Relaxed structures: I4/m Hf5Te4(110) on I4/m CsAgO(110)

3 cells of Hf5Te4(110) on 2 of CsAgO(110), with [1-1-1] along [1-1-1]; the film is strained by +3.1% and +0.0% in the plane and −1.0% along its normal. The learned potential PET-MAD placed the film on the substrate, for up to three pairs of terminations. DFT then relaxed up to 6 Å on each side of the interface, with the rest of the substrate held and the rest of the film rigid, and the same atoms of each slab alone.

The interface (24 Ag, 24 Cs, 30 Hf, 24 O and 24 Te atoms), relaxed in r2SCAN+rVV10:
126
Lattice="-3.0746 7.156 0 -9.2237 -7.156 0 0 0 48" pbc="T T F"
Cs -9.22 -4.863 6.767
Cs -6.142 -2.274 6.776
Cs -6.145 2.293 6.767
Cs -3.068 4.882 6.776
Ag -9.22 0.006 7.124
Ag -3.071 0.006 7.124
O -9.226 2.062 7.143
O -3.077 2.062 7.143
O -9.217 -2.047 7.152
O -3.068 -2.047 7.152
Ag -9.224 -2.052 9.195
Ag -3.075 -2.052 9.195
Ag -9.222 2.072 9.185
Ag -3.072 2.072 9.185
O -9.224 -2.039 11.245
O -3.075 -2.039 11.245
Ag -9.224 0.007 11.241
Ag -3.075 0.007 11.241
O -9.224 2.054 11.23
O -3.075 2.054 11.23
Cs -9.224 -4.988 11.35
Cs -6.149 -2.159 11.359
Cs -6.149 2.168 11.35
Cs -3.075 4.997 11.359
Cs -9.224 -2.168 14.188
Cs -3.075 -2.168 14.188
Cs -9.224 2.159 14.179
Cs -3.075 2.159 14.179
O -9.224 -5.117 14.293
O -6.149 -2.054 14.308
Ag -6.149 -0.007 14.297
O -6.149 2.039 14.293
O -3.075 5.102 14.308
Ag -3.075 7.149 14.297
Ag -9.224 -5.106 16.34
Ag -6.149 2.05 16.34
Ag -6.149 -2.05 16.354
Ag -3.075 5.106 16.354
Ag -9.224 -7.149 18.397
O -9.224 -5.102 18.386
O -6.149 -2.039 18.401
Ag -6.149 0.007 18.397
O -6.149 2.054 18.386
O -3.075 5.117 18.401
Cs -9.224 -2.159 18.515
Cs -3.075 -2.159 18.515
Cs -9.224 2.168 18.506
Cs -3.075 2.168 18.506
Ag -3.055 0.077 21.207
Cs -9.224 -4.997 21.335
Cs -6.149 -2.168 21.344
O -3.098 -1.974 21.347
O -3.035 2.118 21.32
Cs -6.149 2.159 21.335
Cs -3.075 4.988 21.344
O -9.197 1.838 21.455
Ag -9.218 -0.188 21.796
O -9.212 -2.172 22.254
Ag -3.191 -1.621 23.375
Ag -3.153 1.717 23.462
Ag -9.152 1.944 23.516
Ag -9.546 -2.04 24.275
Cs -8.943 -5.217 25.443
Cs -6.202 -1.973 25.358
O -3.329 -1.38 25.375
O -9.215 2.071 25.524
Cs -6.425 2.808 25.653
Cs -3.544 5.104 25.668
Ag -3.448 0.646 25.894
O -9.871 -2.295 26.365
Ag -8.624 0.418 26.792
O -3.808 2.527 26.89
Hf -9.598 -2.137 28.244
Te -3.964 -0.69 28.711
Te -0.884 1.926 28.75
Te -6.99 -3.092 28.775
Hf -3.798 2.212 28.756
Hf -6.842 -0.133 29.028
Te -3.312 5.12 29.386
Te -6.54 2.73 29.487
Te -9.702 0.374 29.62
Hf -5.034 -2.388 30.849
Hf -1.947 -0.01 30.779
Hf -8.151 -4.744 30.869
Hf -8.09 -1.656 31.234
Hf -4.989 0.719 31.246
Hf -1.899 3.16 31.234
Hf -4.873 3.857 31.609
Hf -11.148 -0.977 31.697
Hf -7.983 1.458 31.657
Te -9.618 -6.048 32.974
Te -6.51 -3.659 32.988
Te -3.414 -1.265 32.956
Hf -9.335 -3.19 33.597
Hf -6.26 -0.805 33.597
Hf -3.186 1.58 33.597
Te -9.131 -0.278 33.746
Te -6.057 2.108 33.746
Te -2.982 4.493 33.746
Te -8.523 -4.228 36.179
Te -5.449 -1.843 36.179
Te -2.374 0.542 36.179
Hf -8.321 -1.318 36.33
Hf -5.246 1.067 36.33
Hf -2.171 3.453 36.33
Te -11.139 -0.843 36.968
Te -8.065 1.543 36.968
Te -4.99 3.928 36.968
Hf -9.66 -5.936 38.277
Hf -6.585 -3.55 38.277
Hf -3.51 -1.165 38.277
Hf -9.592 -2.847 38.647
Hf -6.517 -0.461 38.647
Hf -3.442 1.924 38.647
Hf -9.531 0.252 39.156
Hf -6.457 2.637 39.156
Hf -3.382 5.022 39.156
Te -8.028 -4.863 40.494
Te -4.953 -2.478 40.494
Te -1.879 -0.093 40.494
Hf -7.794 -1.991 40.788
Hf -4.719 0.394 40.788
Hf -1.645 2.78 40.788
Te -10.621 -1.516 41.238
Te -7.547 0.869 41.238
Te -4.472 3.255 41.238

The strained slab of I4/m Hf5Te4(110) alone (30 Hf and 24 Te atoms), relaxed in r2SCAN+rVV10:
54
Lattice="-3.0746 7.156 0 -9.2237 -7.156 0 0 0 25.6" pbc="T T F"
Te -7.028 -2.982 6.542
Te -3.954 -0.597 6.543
Te -0.879 1.788 6.543
Hf -9.849 -2.502 6.985
Hf -6.775 -0.117 6.985
Hf -3.7 2.268 6.985
Te -9.604 0.358 7.274
Te -6.529 2.744 7.274
Te -3.455 5.129 7.274
Hf -8.083 -4.791 8.616
Hf -5.008 -2.406 8.616
Hf -1.934 -0.021 8.616
Hf -8.059 -1.634 9.117
Hf -4.984 0.751 9.117
Hf -1.909 3.136 9.117
Hf -11.081 -0.914 9.466
Hf -8.006 1.471 9.466
Hf -4.932 3.856 9.466
Te -9.582 -6.024 10.779
Te -6.507 -3.639 10.779
Te -3.433 -1.254 10.779
Hf -9.333 -3.166 11.435
Hf -6.258 -0.78 11.435
Hf -3.184 1.605 11.435
Te -9.129 -0.253 11.583
Te -6.055 2.132 11.583
Te -2.98 4.518 11.583
Te -8.521 -4.204 14.016
Te -5.447 -1.818 14.016
Te -2.372 0.567 14.016
Hf -8.319 -1.293 14.167
Hf -5.244 1.092 14.167
Hf -2.17 3.477 14.167
Te -11.138 -0.818 14.805
Te -8.063 1.567 14.805
Te -4.989 3.953 14.805
Hf -9.658 -5.911 16.114
Hf -6.583 -3.526 16.114
Hf -3.509 -1.14 16.114
Hf -9.59 -2.822 16.484
Hf -6.515 -0.437 16.484
Hf -3.441 1.949 16.484
Hf -9.529 0.276 16.993
Hf -6.455 2.662 16.993
Hf -3.38 5.047 16.993
Te -8.026 -4.839 18.331
Te -4.951 -2.453 18.331
Te -1.877 -0.068 18.331
Hf -7.792 -1.966 18.625
Hf -4.717 0.419 18.625
Hf -1.643 2.805 18.625
Te -10.62 -1.491 19.075
Te -7.545 0.894 19.075
Te -4.47 3.28 19.075
